Relaxed structures: Fm-3m LaBi(100) on I41/amd HfSiO4(110)

4 cells of LaBi(100) on 3 of HfSiO4(110), with [01-1] along [1-10]; the film is strained by −1.1% and −4.6% in the plane and +0.3% along its normal. The learned potential PET-MAD placed the film on the substrate, for up to three pairs of terminations. DFT then relaxed up to 6 Å on each side of the interface, with the rest of the substrate held and the rest of the film rigid, and the same atoms of each slab alone.

The interface (16 Bi, 24 Hf, 16 La, 96 O and 24 Si atoms), relaxed in r2SCAN+rVV10:
176
Lattice="-7.7998 5.0152 0 -0.9373 -10.0304 0 0 0 44.8" pbc="T T F"
O -1.862 -6.105 7.048
O -4.15 -1.09 7.048
O -6.438 3.926 7.048
O -2.282 -8.952 7.064
O -4.569 -3.937 7.064
O -6.857 1.078 7.064
Si -2.08 -7.524 7.845
Si -4.368 -2.509 7.845
Si -6.655 2.507 7.845
Hf -5.983 -5.017 8.107
Hf -0.47 -5.017 8.107
Hf -2.758 -0.002 8.107
O -3.43 -7.818 8.798
O -0.745 -7.216 8.816
O -5.717 -2.802 8.798
O -3.033 -2.201 8.816
O -8.005 2.213 8.798
O -5.32 2.815 8.816
O -4.552 -5.437 9.502
O -7.42 -4.588 9.492
O -1.907 -4.588 9.492
O -6.839 -0.422 9.502
O -1.327 -0.422 9.502
O -4.195 0.427 9.492
Si -3.226 -5.014 10.347
Hf -7.125 -2.506 10.314
Hf -1.613 -2.506 10.314
Si -5.513 0.001 10.347
Si -0.001 0.001 10.347
Hf -3.9 2.509 10.314
O -1.069 -8.669 11.203
O -3.089 -6.378 11.198
O -3.356 -3.654 11.203
O -5.377 -1.362 11.198
O -5.644 1.361 11.203
O -7.664 3.653 11.198
O -5.844 -6.38 11.794
O -6.117 -3.652 11.791
O -0.605 -3.652 11.791
O -8.132 -1.365 11.794
O -2.619 -1.365 11.794
O -2.892 1.363 11.791
Hf -2.081 -7.523 12.656
Si -5.981 -5.015 12.656
Si -0.469 -5.015 12.656
Hf -4.369 -2.508 12.656
Si -2.756 0 12.656
Hf -6.656 2.508 12.656
O -7.285 -5.457 13.514
O -1.773 -5.457 13.514
O -4.677 -4.574 13.514
O -4.06 -0.442 13.514
O -6.964 0.442 13.514
O -1.452 0.442 13.514
O -3.533 -7.081 14.116
O -8.429 -2.949 14.116
O -2.916 -2.949 14.116
O -5.821 -2.066 14.116
O -0.308 -2.066 14.116
O -5.204 2.066 14.116
Hf -3.225 -5.015 14.974
Si -7.125 -2.508 14.974
Si -1.612 -2.508 14.974
Hf -5.512 0 14.974
Hf 0 0 14.974
Si -3.9 2.508 14.974
O -4.976 -6.153 15.832
O -6.985 -3.877 15.832
O -1.473 -3.877 15.832
O -7.264 -1.138 15.832
O -1.752 -1.138 15.832
O -3.761 1.138 15.832
O -1.942 -8.893 16.435
O -2.22 -6.153 16.435
O -4.229 -3.877 16.435
O -4.508 -1.138 16.435
O -6.517 1.138 16.435
O -6.795 3.877 16.435
Si -2.081 -7.523 17.293
Hf -5.981 -5.015 17.293
Hf -0.469 -5.015 17.293
Si -4.369 -2.508 17.293
Hf -2.756 0 17.293
Si -6.656 2.508 17.293
O -3.385 -7.965 18.15
O -0.777 -7.081 18.15
O -5.673 -2.949 18.15
O -3.064 -2.066 18.15
O -7.96 2.066 18.15
O -5.352 2.949 18.15
O -4.529 -5.457 18.753
O -7.433 -4.574 18.753
O -1.921 -4.574 18.753
O -6.816 -0.442 18.753
O -1.304 -0.442 18.753
O -4.208 0.442 18.753
Si -3.225 -5.015 19.611
Hf -7.125 -2.508 19.611
Hf -1.612 -2.508 19.611
Si -5.512 0 19.611
Si 0 0 19.611
Hf -3.9 2.508 19.611
O -1.07 -8.66 20.469
O -3.075 -6.378 20.47
O -3.359 -3.653 20.483
O -5.378 -1.363 20.484
O -5.662 1.364 20.469
O -7.667 3.646 20.469
O -5.815 -6.385 21.055
O -6.102 -3.659 21.068
O -0.596 -3.665 21.086
O -8.14 -1.35 21.089
O -2.632 -1.357 21.068
O -2.922 1.37 21.054
Hf -2.065 -7.498 21.928
Si -5.947 -5.026 21.913
Si -2.789 0.012 21.911
Hf -6.67 2.486 21.927
Hf -4.369 -2.508 21.968
Si -8.267 0.001 21.977
O -7.281 -5.481 22.729
O -1.454 0.469 22.724
O -4.654 -4.593 22.806
O -4.082 -0.424 22.805
O -6.953 0.401 22.847
O -1.779 -5.414 22.851
O -3.506 -7.128 23.363
O -8.437 -2.833 23.428
O -0.299 -2.178 23.421
O -5.231 2.116 23.365
O -2.939 -2.823 23.459
O -5.799 -2.198 23.459
Hf -0.938 -10.028 24.054
Si -3.898 2.506 24.237
Hf -3.24 -5.025 24.272
Hf -5.493 0.016 24.267
Si -7.114 -2.571 24.414
Si -1.622 -2.437 24.404
O -4.796 -6.176 25.136
O -3.929 1.154 25.13
O -7.348 -4.022 25.171
O -1.405 -0.982 25.154
O -1.849 -3.797 25.306
O -6.876 -1.207 25.312
Bi -1.721 -6.878 27.382
Bi -6.976 1.913 27.362
La -4.815 -7.5 27.489
La -8.709 -4.987 27.702
Bi -5.456 -4.318 27.779
La -2.353 -3.712 27.804
La -6.338 -1.25 27.811
Bi -3.229 -0.645 27.795
Bi -4.81 -7.492 30.985
La -1.678 -6.865 30.966
Bi -8.707 -4.985 30.968
La -5.531 -4.363 31.035
La -3.148 -0.591 31.041
La -7.005 1.91 30.964
Bi -2.351 -3.734 31.089
Bi -6.33 -1.221 31.09
Bi -1.65 -6.864 34.337
Bi -5.55 -4.357 34.337
Bi -3.132 -0.595 34.337
Bi -7.032 1.912 34.337
La -4.806 -7.491 34.368
La -8.706 -4.983 34.368
La -2.388 -3.729 34.368
La -6.288 -1.222 34.368
La -1.648 -6.857 37.558
La -5.548 -4.35 37.558
La -3.13 -0.588 37.558
La -7.029 1.919 37.558
Bi -4.808 -7.484 37.69
Bi -8.708 -4.977 37.69
Bi -2.389 -3.723 37.69
Bi -6.289 -1.215 37.69

The strained slab of Fm-3m LaBi(100) alone (16 Bi and 16 La atoms), relaxed in r2SCAN+rVV10:
32
Lattice="-7.7998 5.0152 0 -0.9373 -10.0304 0 0 0 23.04" pbc="T T F"
Bi -1.628 -6.843 6.456
Bi -5.528 -4.335 6.456
Bi -3.109 -0.574 6.456
Bi -7.009 1.934 6.456
La -4.787 -7.47 6.625
La -8.687 -4.962 6.625
La -2.369 -3.709 6.625
La -6.268 -1.201 6.625
La -1.628 -6.846 9.845
La -5.529 -4.337 9.846
La -3.11 -0.576 9.846
La -7.009 1.931 9.846
Bi -4.787 -7.472 9.883
Bi -8.687 -4.965 9.883
Bi -2.369 -3.711 9.883
Bi -6.269 -1.203 9.883
La -4.785 -7.474 13.205
Bi -1.629 -6.847 13.175
La -8.685 -4.966 13.205
Bi -5.529 -4.34 13.175
La -2.367 -3.712 13.205
La -6.267 -1.205 13.205
Bi -3.111 -0.578 13.175
Bi -7.01 1.929 13.175
La -1.627 -6.84 16.395
La -5.527 -4.333 16.395
La -3.108 -0.571 16.395
La -7.008 1.936 16.395
Bi -4.787 -7.467 16.527
Bi -8.687 -4.96 16.527
Bi -2.368 -3.706 16.527
Bi -6.268 -1.198 16.527
